Relaxed structures: Sr4Hf3ZrO12

In Sr4Hf3ZrO12, one O atom in 24 (site 6 of 6) was replaced by N, P or As. All runs used one cell of 40 atoms, in which the atoms and the lattice relaxed.

Sr4Hf3ZrO12 (P-1), relaxed in HSE06:
{"group": "P-1", "cell": {"a": 5.767, "b": 5.807, "c": 8.171, "alpha": 90.0, "beta": 90.0, "gamma": 90.0}, "sites": [["Hf", "1a", 0, 0, 0], ["Hf", "1b", 0, 0, 0.5], ["Hf", "1e", 0.5, 0.5, 0], ["O", "2i", 0.0707, 0.9835, 0.2499], ["O", "2i", 0.2148, 0.7161, 0.5373], ["O", "2i", 0.2175, 0.7177, 0.9629], ["O", "2i", 0.2825, 0.2176, 0.9627], ["O", "2i", 0.284, 0.2151, 0.5374], ["O", "2i", 0.4289, 0.483, 0.2494], ["Sr", "2i", 0.0061, 0.4722, 0.7504], ["Sr", "2i", 0.4939, 0.9723, 0.7504], ["Zr", "1h", 0.5, 0.5, 0.5]]}

Sr4Hf3ZrO12 (P-1), relaxed in PBEsol:
{"group": "P-1", "cell": {"a": 5.743, "b": 5.789, "c": 8.136, "alpha": 90.01, "beta": 90.01, "gamma": 90.0}, "sites": [["Hf", "1a", 0, 0, 0], ["Hf", "1b", 0, 0, 0.5], ["Hf", "1e", 0.5, 0.5, 0], ["O", "2i", 0.0742, 0.982, 0.2499], ["O", "2i", 0.2129, 0.7146, 0.5394], ["O", "2i", 0.2165, 0.7166, 0.9609], ["O", "2i", 0.2835, 0.2166, 0.9606], ["O", "2i", 0.2854, 0.2132, 0.5396], ["O", "2i", 0.4251, 0.4813, 0.2491], ["Sr", "2i", 0.0069, 0.4693, 0.7505], ["Sr", "2i", 0.4931, 0.9695, 0.7505], ["Zr", "1h", 0.5, 0.5, 0.5]]}

N substituting for O (site 6 of 6) in Sr4Hf3ZrO12 (P-1), 1 in 24, spin-polarized, relaxed in HSE06:
40
Lattice="-5.7511 5.7881 -0.0007 -5.7798 -5.8185 -0.0007 -5.7645 -0.0167 8.227" pbc="T T T"
Hf -8.649 -2.928 0.016
Hf -5.756 -0.02 0.017
O -4.542 -4.173 0.206
O -9.916 -1.294 0.33
O -4.135 -1.29 0.343
O -4.502 1.618 0.322
O -8.231 -3.036 2.051
Sr -5.699 -2.788 2.055
O -11.912 -0.093 2.055
O -6.186 -0.114 2.055
Sr -8.709 0.13 2.053
Sr -2.897 0.145 2.053
N -8.266 2.814 2.05
Sr -5.684 3.079 2.055
O -9.908 -1.281 3.781
O -4.127 -1.279 3.763
O -4.517 1.626 3.791
O -10.311 1.624 3.904
Zr -8.648 -2.929 4.097
Hf -11.537 -0.035 4.135
Hf -5.755 -0.022 4.095
Zr -8.641 2.879 4.179
O -7.009 -1.666 4.402
O -13.176 1.206 4.437
O -7.396 1.234 4.402
O -12.783 -1.663 4.487
O -9.079 -2.803 6.132
O -5.358 0.057 6.147
Sr -11.566 -3.098 6.186
Sr -14.366 -0.198 6.194
Sr -8.602 -0.183 6.153
O -11.124 0.044 6.193
Sr -11.553 2.705 6.159
O -9.066 2.998 6.218
O -12.79 -1.671 7.938
O -13.152 1.235 7.937
O -7.399 1.237 7.903
O -12.784 4.149 7.854
Hf -8.655 -2.924 8.163
Hf -5.77 -0.021 8.204

N substituting for O (site 6 of 6) in Sr4Hf3ZrO12 (P-1), 1 in 24, spin-polarized, relaxed in PBEsol:
40
Lattice="-5.7291 5.7707 -0.0017 -5.7559 -5.7994 -0.0004 -5.741 -0.0167 8.1842" pbc="T T T"
Hf -8.615 -2.918 0.015
Hf -5.732 -0.021 0.019
O -4.53 -4.152 0.217
O -9.87 -1.283 0.343
O -4.49 1.619 0.337
O -4.111 -1.277 0.357
O -8.173 -3.039 2.038
Sr -5.673 -2.766 2.043
O -11.881 -0.095 2.043
O -6.18 -0.13 2.044
Sr -8.677 0.154 2.04
Sr -2.885 0.158 2.04
N -8.227 2.809 2.037
Sr -5.67 3.084 2.043
O -9.858 -1.263 3.745
O -4.1 -1.262 3.724
O -4.512 1.63 3.753
O -10.284 1.631 3.871
Zr -8.614 -2.92 4.076
Hf -11.49 -0.035 4.112
Hf -5.731 -0.023 4.071
Zr -8.604 2.872 4.144
O -6.967 -1.67 4.396
O -13.134 1.19 4.433
O -7.375 1.217 4.384
O -12.718 -1.667 4.478
O -9.064 -2.78 6.103
Sr -8.563 -0.2 6.118
O -5.317 0.063 6.113
Sr -11.508 2.682 6.127
Sr -11.52 -3.103 6.155
Sr -14.303 -0.215 6.166
O -11.062 0.052 6.162
O -9.051 3.003 6.186
O -7.376 1.225 7.842
O -12.726 4.131 7.798
O -12.731 -1.672 7.881
O -13.103 1.227 7.89
Hf -8.618 -2.912 8.132
Hf -5.747 -0.022 8.162

N substituting for O (site 6 of 6) in Sr4Hf3ZrO12 (P-1), 1 in 24, spin-polarized, relaxed in r2SCAN:
40
Lattice="-5.7585 5.7888 -0.0014 -5.7869 -5.819 -0.0006 -5.7712 -0.0171 8.2319" pbc="T T T"
Hf -8.66 -2.928 0.015
Hf -5.763 -0.02 0.018
O -4.547 -4.174 0.2
O -9.928 -1.294 0.325
O -4.141 -1.29 0.34
O -4.508 1.618 0.318
O -8.244 -3.033 2.049
N -8.282 2.821 2.047
Sr -5.71 -2.789 2.053
O -11.921 -0.087 2.054
O -6.189 -0.113 2.056
Sr -8.715 0.128 2.051
Sr -2.898 0.148 2.052
Sr -5.696 3.081 2.054
O -9.919 -1.274 3.786
O -4.13 -1.273 3.764
O -4.531 1.628 3.796
O -10.332 1.627 3.91
Zr -8.659 -2.93 4.1
Hf -11.551 -0.035 4.137
Hf -5.762 -0.023 4.097
Zr -8.65 2.879 4.173
O -7.01 -1.669 4.402
O -13.195 1.198 4.437
O -7.408 1.226 4.399
O -12.791 -1.666 4.485
O -9.087 -2.804 6.14
Sr -11.578 -3.099 6.191
Sr -14.386 -0.2 6.2
Sr -8.615 -0.184 6.158
O -11.143 0.04 6.198
O -5.368 0.051 6.15
Sr -11.564 2.706 6.165
O -9.074 2.997 6.226
O -12.806 -1.671 7.947
O -13.168 1.234 7.95
O -7.407 1.237 7.911
O -12.798 4.148 7.864
Hf -8.664 -2.924 8.173
Hf -5.776 -0.021 8.209

P substituting for O (site 6 of 6) in Sr4Hf3ZrO12 (P-1), 1 in 24, spin-polarized, relaxed in HSE06:
40
Lattice="-5.7629 5.7689 -0.0027 -5.8001 -5.8082 -0.0006 -5.7792 -0.0226 8.4761" pbc="T T T"
Hf -8.664 -2.939 0.04
O -4.161 -1.3 0.22
O -9.987 -1.318 0.366
O -4.482 1.582 0.355
O -8.315 -2.975 2.111
Sr -5.662 -2.873 2.123
Sr -8.656 -0.12 2.111
O -6.135 -0.119 2.116
O -11.896 -0.008 2.113
Sr -2.931 0.112 2.117
P -8.245 2.814 2.114
Sr -5.441 3.08 2.119
O -9.98 -1.306 3.864
O -4.496 1.589 3.882
O -4.147 -1.292 3.996
Zr -8.661 -2.942 4.197
Hf -5.76 -0.022 4.239
O -10.37 1.624 4.239
Hf -11.578 -0.056 4.297
O -7.071 -1.635 4.46
O -13.213 1.209 4.541
Zr -8.686 2.844 4.552
O -7.377 1.261 4.716
O -12.878 -1.611 4.799
O -9.149 -2.777 6.196
O -5.383 0.012 6.319
Sr -11.609 2.703 6.31
Sr -11.624 -3.088 6.409
Sr -14.415 -0.19 6.365
Sr -8.639 -0.168 6.359
O -11.167 0.002 6.391
O -9.136 3.007 6.527
O -7.109 -1.584 7.92
O -13.152 1.257 7.996
Hf -8.707 -2.94 8.165
O -12.872 -1.641 8.247
O -7.416 1.246 8.165
Hf -5.796 -0.038 8.416
O -10.365 -4.179 8.468
Hf -11.545 -0.04 8.473

P substituting for O (site 6 of 6) in Sr4Hf3ZrO12 (P-1), 1 in 24, spin-polarized, relaxed in PBEsol:
40
Lattice="-5.7423 5.7509 -0.0039 -5.7755 -5.7861 -0.0005 -5.7557 -0.0216 8.4246" pbc="T T T"
O -4.58 -4.128 0.012
Hf -8.627 -2.927 0.041
Hf -5.737 -0.019 -0.001
O -4.129 -1.282 0.229
O -9.936 -1.298 0.377
O -4.474 1.587 0.373
O -8.251 -2.966 2.096
Sr -5.633 -2.852 2.109
Sr -8.62 -0.088 2.094
O -6.12 -0.137 2.102
O -11.867 -0.011 2.099
Sr -2.923 0.123 2.103
P -8.219 2.832 2.098
Sr -5.433 3.086 2.105
O -9.927 -1.283 3.825
O -4.491 1.594 3.836
O -4.11 -1.271 3.958
Zr -8.623 -2.931 4.17
Hf -5.731 -0.025 4.211
O -10.349 1.637 4.192
Hf -11.534 -0.056 4.265
O -7.024 -1.641 4.457
O -13.176 1.191 4.533
Zr -8.65 2.83 4.519
O -7.353 1.242 4.685
O -12.811 -1.615 4.783
O -9.141 -2.748 6.16
Sr -14.353 -0.207 6.333
Sr -8.601 -0.185 6.315
O -5.346 0.026 6.281
Sr -11.567 2.676 6.269
Sr -11.58 -3.096 6.373
O -11.109 0.02 6.351
O -9.131 3.014 6.489
O -7.07 -1.589 7.86
O -13.107 1.245 7.951
Hf -8.67 -2.933 8.119
O -7.399 1.23 8.095
O -12.808 -1.642 8.172
Hf -5.774 -0.042 8.371

P substituting for O (site 6 of 6) in Sr4Hf3ZrO12 (P-1), 1 in 24, spin-polarized, relaxed in r2SCAN:
40
Lattice="-5.7696 5.7715 -0.0038 -5.8054 -5.8093 -0.0007 -5.7843 -0.0226 8.4755" pbc="T T T"
Hf -8.672 -2.94 0.038
O -4.162 -1.295 0.211
O -9.995 -1.315 0.357
O -4.491 1.586 0.35
O -8.325 -2.974 2.107
Sr -5.68 -2.876 2.12
Sr -8.658 -0.117 2.103
O -6.13 -0.121 2.115
O -11.904 -0.005 2.111
Sr -2.935 0.118 2.114
P -8.265 2.82 2.11
Sr -5.456 3.087 2.117
O -9.983 -1.293 3.867
O -4.514 1.598 3.886
O -4.14 -1.277 4.004
Zr -8.669 -2.942 4.198
Hf -5.764 -0.023 4.238
O -10.394 1.634 4.238
Hf -11.589 -0.055 4.294
O -7.063 -1.644 4.457
O -13.235 1.198 4.535
Zr -8.692 2.845 4.544
O -7.386 1.25 4.709
O -12.877 -1.616 4.794
O -9.156 -2.776 6.201
O -5.394 0.008 6.32
Sr -11.617 2.706 6.314
Sr -11.632 -3.09 6.407
Sr -14.433 -0.192 6.367
Sr -8.651 -0.169 6.36
O -11.184 0.002 6.391
O -9.143 3.005 6.529
O -7.113 -1.587 7.927
O -13.166 1.256 8.003
Hf -8.712 -2.942 8.17
O -12.882 -1.642 8.25
O -7.424 1.245 8.169
Hf -5.8 -0.04 8.417
O -10.374 -4.18 8.466
Hf -11.554 -0.04 8.471

As substituting for O (site 6 of 6) in Sr4Hf3ZrO12 (P-1), 1 in 24, spin-polarized, relaxed in HSE06:
40
Lattice="-5.7652 5.7658 -0.0038 -5.8065 -5.8091 -0.0003 -5.7829 -0.0256 8.5252" pbc="T T T"
Hf -8.673 -2.944 0.039
O -4.166 -1.301 0.193
O -10.003 -1.323 0.37
O -4.48 1.576 0.357
O -8.34 -2.972 2.123
Sr -5.678 -2.898 2.142
Sr -8.633 -0.194 2.125
O -6.118 -0.123 2.126
O -11.898 0.012 2.123
Sr -2.944 0.116 2.131
As -8.239 2.778 2.125
Sr -5.404 3.081 2.13
O -9.997 -1.313 3.884
O -4.495 1.582 3.902
O -4.15 -1.295 4.04
Zr -8.67 -2.948 4.224
Hf -11.586 -0.06 4.332
Hf -5.761 -0.024 4.272
O -10.382 1.622 4.308
O -7.087 -1.629 4.457
O -13.222 1.209 4.559
Zr -8.693 2.84 4.613
O -12.898 -1.605 4.849
O -7.371 1.268 4.783
O -9.159 -2.771 6.212
Sr -11.62 2.708 6.343
Sr -14.429 -0.19 6.402
Sr -8.65 -0.163 6.401
O -11.179 -0.016 6.429
O -5.389 -0.009 6.351
Sr -11.637 -3.083 6.451
O -9.145 3.008 6.582
O -7.125 -1.575 7.945
O -13.15 1.264 8.002
Hf -8.717 -2.943 8.178
O -7.418 1.25 8.215
O -12.894 -1.634 8.316
O -10.377 -4.182 8.468
Hf -11.551 -0.043 8.517
Hf -5.8 -0.04 8.46

As substituting for O (site 6 of 6) in Sr4Hf3ZrO12 (P-1), 1 in 24, spin-polarized, relaxed in PBEsol:
40
Lattice="-5.747 5.7487 -0.0057 -5.7817 -5.7854 0.0002 -5.7604 -0.0241 8.4706" pbc="T T T"
Hf -8.636 -2.93 0.039
O -4.133 -1.28 0.205
O -9.952 -1.3 0.376
O -4.473 1.583 0.376
O -8.279 -2.955 2.107
Sr -5.645 -2.874 2.125
Sr -8.599 -0.16 2.107
O -6.104 -0.143 2.112
O -11.872 0.007 2.108
Sr -2.936 0.127 2.112
As -8.206 2.799 2.109
Sr -5.392 3.089 2.116
O -9.944 -1.287 3.847
O -4.49 1.588 3.854
O -4.114 -1.274 3.999
Zr -8.632 -2.936 4.195
Hf -5.732 -0.026 4.241
Hf -11.546 -0.059 4.295
O -10.366 1.637 4.255
O -7.04 -1.635 4.457
O -13.189 1.192 4.55
Zr -8.66 2.824 4.578
O -7.349 1.249 4.749
O -12.834 -1.606 4.833
O -9.156 -2.744 6.175
O -5.352 0.01 6.312
Sr -11.582 2.682 6.299
Sr -11.596 -3.09 6.412
Sr -14.369 -0.205 6.365
Sr -8.614 -0.181 6.355
O -11.124 0.007 6.388
O -9.144 3.014 6.542
O -7.087 -1.577 7.88
O -13.11 1.253 7.957
Hf -8.683 -2.935 8.129
O -7.404 1.234 8.144
O -12.832 -1.634 8.236
O -10.353 -4.148 8.442
Hf -5.779 -0.043 8.411
Hf -11.501 -0.041 8.464

As substituting for O (site 6 of 6) in Sr4Hf3ZrO12 (P-1), 1 in 24, spin-polarized, relaxed in r2SCAN:
40
Lattice="-5.7731 5.7688 -0.0051 -5.812 -5.8098 -0.0003 -5.7887 -0.0254 8.5222" pbc="T T T"
Hf -8.681 -2.944 0.037
O -4.169 -1.297 0.186
O -10.012 -1.32 0.359
O -4.488 1.579 0.353
O -8.35 -2.972 2.118
Sr -5.696 -2.899 2.135
Sr -8.641 -0.182 2.115
O -6.117 -0.124 2.126
O -11.907 0.012 2.12
Sr -2.947 0.124 2.128
As -8.256 2.791 2.121
Sr -5.419 3.089 2.128
O -10 -1.299 3.886
O -4.513 1.591 3.905
O -4.143 -1.28 4.046
Zr -8.678 -2.948 4.223
Hf -11.599 -0.059 4.326
Hf -5.766 -0.024 4.268
O -10.407 1.632 4.302
O -7.079 -1.639 4.456
O -13.246 1.198 4.553
Zr -8.701 2.84 4.604
O -12.899 -1.609 4.843
O -7.38 1.257 4.773
O -9.168 -2.773 6.216
Sr -11.63 2.712 6.345
Sr -11.647 -3.085 6.447
Sr -14.449 -0.19 6.4
Sr -8.664 -0.162 6.401
O -11.197 -0.013 6.428
O -5.4 -0.01 6.351
O -9.154 3.004 6.582
O -7.13 -1.576 7.949
O -13.165 1.263 8.01
Hf -8.725 -2.944 8.18
O -7.426 1.249 8.217
O -12.905 -1.635 8.315
O -10.386 -4.184 8.468
Hf -11.563 -0.042 8.512
Hf -5.805 -0.042 8.458
